Computed properties of Zn2CdIn3P3Se3 (Cm)

Zn2CdIn3P3Se3 was built from CdInPSe (R3m; itself a constructed crystal) by replacing 66.7% of the Cd by Zn in an ordered pattern.

We optimised the atoms and lattice with plane-wave PBEsol in VASP, keeping the symmetry. We then ran G0W0@PBEsol (VASP) on the result. For comparison we relaxed it with the machine-learned potential PET-MAD-S 1.6.

Computing times, on virtual CPUs of a shared Intel Xeon server
Method | k-points | One run
PBEsol (VASP) | 4×4×4 | 4.5 min on 1 CPU
MN15-L (VASP) | 4×4×4 | 24 min on 6 CPUs
HSE06 (VASP) | 2×2×2 | 2.2 min on 16 CPUs
G0W0@PBEsol (VASP) | 2×2×2 | 21 min on 16 CPUs
evGW0@r2SCAN (VASP) | 2×2×2 | 26 min on 16 CPUs
PET-MAD-S 1.6 | n/a | under 1 s on 1 CPU
One run is the wall time to compute the 12-atom cell from scratch, at fixed geometry with those k-points, plus any analysis of its bands, orbitals and charges, which differs between methods. Semilocal runs correct the energies, forces and stresses of HSE06 (VASP) for a coarse k-mesh, and a single run's time leaves them out.

The G0W0@PBEsol gap is rough, as its basis and k-mesh aren't fully converged. The formation energy's elemental references include orthorhombic P.

Monoclinic, Cm (No. 8), with a = 7.154 Å, b = 12.398 Å, c = 7.140 Å, β = 109.5°
P 2a (0.547, 0, 0.633), 4b (0.051, 0.1656, 0.655)
Se 4b (0.036, 0.3233, 0.134), 2a (0.062, 0, 0.135)
Zn 4b (0.167, 0.1660, 0.003)
Cd 2a (0.667, 0, 0.005)
In 4b (0.177, 0.3305, 0.529), 2a (0.176, 0, 0.528)

Band gap (eV): PBEsol gives 0.69, G0W0@PBEsol gives 1.40
Formation energy (eV/atom): PBEsol gives −0.402, PET-MAD-S 1.6 gives −0.585
Volume per atom (Å³): PBEsol gives 24.88, PET-MAD-S 1.6 gives 25.25
Bulk modulus (GPa): PBEsol gives 63, PET-MAD-S 1.6 gives 59
Harmonic-mean electron mass (m_e): PBEsol gives 0.061

In PBEsol the gap is direct in this ordered cell; the valence edge is mainly P p and Se p. The self-consistent evGW0@r2SCAN in the program VASP gives a band gap of 1.77 eV.

At 0 K, PBEsol finds no imaginary vibration at the zone centre.